Relaxed structures: Y2CI2

In Y2CI2, a fraction x of the C atoms was replaced by Si. Every composition used one cell of 15 atoms with 3 of these sites, and the atoms and the lattice relaxed.

Y2CI2 (R-3m), relaxed in r2SCAN+D3(BJ) (VASP):
{"group": "R-3m", "cell": {"a": 3.857, "c": 31.392}, "sites": [["C", "3a", 0, 0, 0], ["I", "6c", 0, 0, 0.2231], ["Y", "6c", 0, 0, 0.375]]}

Y2CI2 (R-3m), relaxed in rev-vdW-DF2 (VASP):
{"group": "R-3m", "cell": {"a": 3.843, "c": 31.245}, "sites": [["C", "3a", 0, 0, 0], ["I", "6c", 0, 0, 0.2225], ["Y", "6c", 0, 0, 0.3752]]}

Y2CI2 (R-3m), relaxed in LDA (SIESTA):
{"group": "R-3m", "cell": {"a": 3.789, "c": 30.725}, "sites": [["C", "3a", 0, 0, 0], ["I", "6c", 0, 0, 0.222], ["Y", "6c", 0, 0, 0.3755]]}

Y6SiC2I6 (C2/m), relaxed in rev-vdW-DF2 (VASP):
{"group": "C2/m", "cell": {"a": 6.855, "b": 11.873, "c": 10.701, "beta": 102.32}, "sites": [["C", "4g", 0, 0.3333, 0], ["I", "4i", 0.2143, 0, 0.6662], ["I", "8j", 0.2257, 0.3372, 0.6656], ["Si", "2a", 0, 0, 0], ["Y", "4i", 0.0978, 0.5, 0.8687], ["Y", "8j", 0.1354, 0.1794, 0.8687]]}

Y6SiC2I6 (C2/m), relaxed in LDA (SIESTA):
{"group": "C2/m", "cell": {"a": 6.752, "b": 11.695, "c": 10.512, "beta": 102.34}, "sites": [["C", "4g", 0, 0.3333, 0], ["I", "4i", 0.2131, 0, 0.6645], ["I", "8j", 0.2255, 0.3375, 0.6638], ["Si", "2a", 0, 0, 0], ["Y", "4i", 0.0973, 0.5, 0.8674], ["Y", "8j", 0.135, 0.1794, 0.8674]]}

Y6Si2CI6 (C2/m), relaxed in rev-vdW-DF2 (VASP):
{"group": "C2/m", "cell": {"a": 7.065, "b": 12.239, "c": 10.719, "beta": 102.68}, "sites": [["C", "2b", 0, 0.5, 0], ["I", "4i", 0.2285, 0.5, 0.6637], ["I", "8j", 0.2177, 0.1704, 0.6643], ["Si", "4g", 0, 0.1667, 0], ["Y", "4i", 0.1452, 0, 0.8616], ["Y", "8j", 0.1081, 0.3459, 0.8616]]}

Y6Si2CI6 (C2/m), relaxed in LDA (SIESTA):
{"group": "C2/m", "cell": {"a": 6.943, "b": 12.028, "c": 10.535, "beta": 102.67}, "sites": [["C", "2b", 0, 0.5, 0], ["I", "4i", 0.2287, 0.5, 0.6616], ["I", "8j", 0.2167, 0.1708, 0.6623], ["Si", "4g", 0, 0.1667, 0], ["Y", "4i", 0.1446, 0, 0.8598], ["Y", "8j", 0.1076, 0.3459, 0.8598]]}

Y2SiI2 (R-3m), relaxed in r2SCAN+D3(BJ) (VASP):
{"group": "R-3m", "cell": {"a": 4.2, "c": 31.733}, "sites": [["I", "6c", 0, 0, 0.2213], ["Si", "3a", 0, 0, 0], ["Y", "6c", 0, 0, 0.3822]]}

Y2SiI2 (R-3m), relaxed in rev-vdW-DF2 (VASP):
{"group": "R-3m", "cell": {"a": 4.175, "c": 31.566}, "sites": [["I", "6c", 0, 0, 0.2205], ["Si", "3a", 0, 0, 0], ["Y", "6c", 0, 0, 0.3826]]}

Y2SiI2 (R-3m), relaxed in LDA (SIESTA):
{"group": "R-3m", "cell": {"a": 4.092, "c": 31.074}, "sites": [["I", "6c", 0, 0, 0.2197], ["Si", "3a", 0, 0, 0], ["Y", "6c", 0, 0, 0.3834]]}
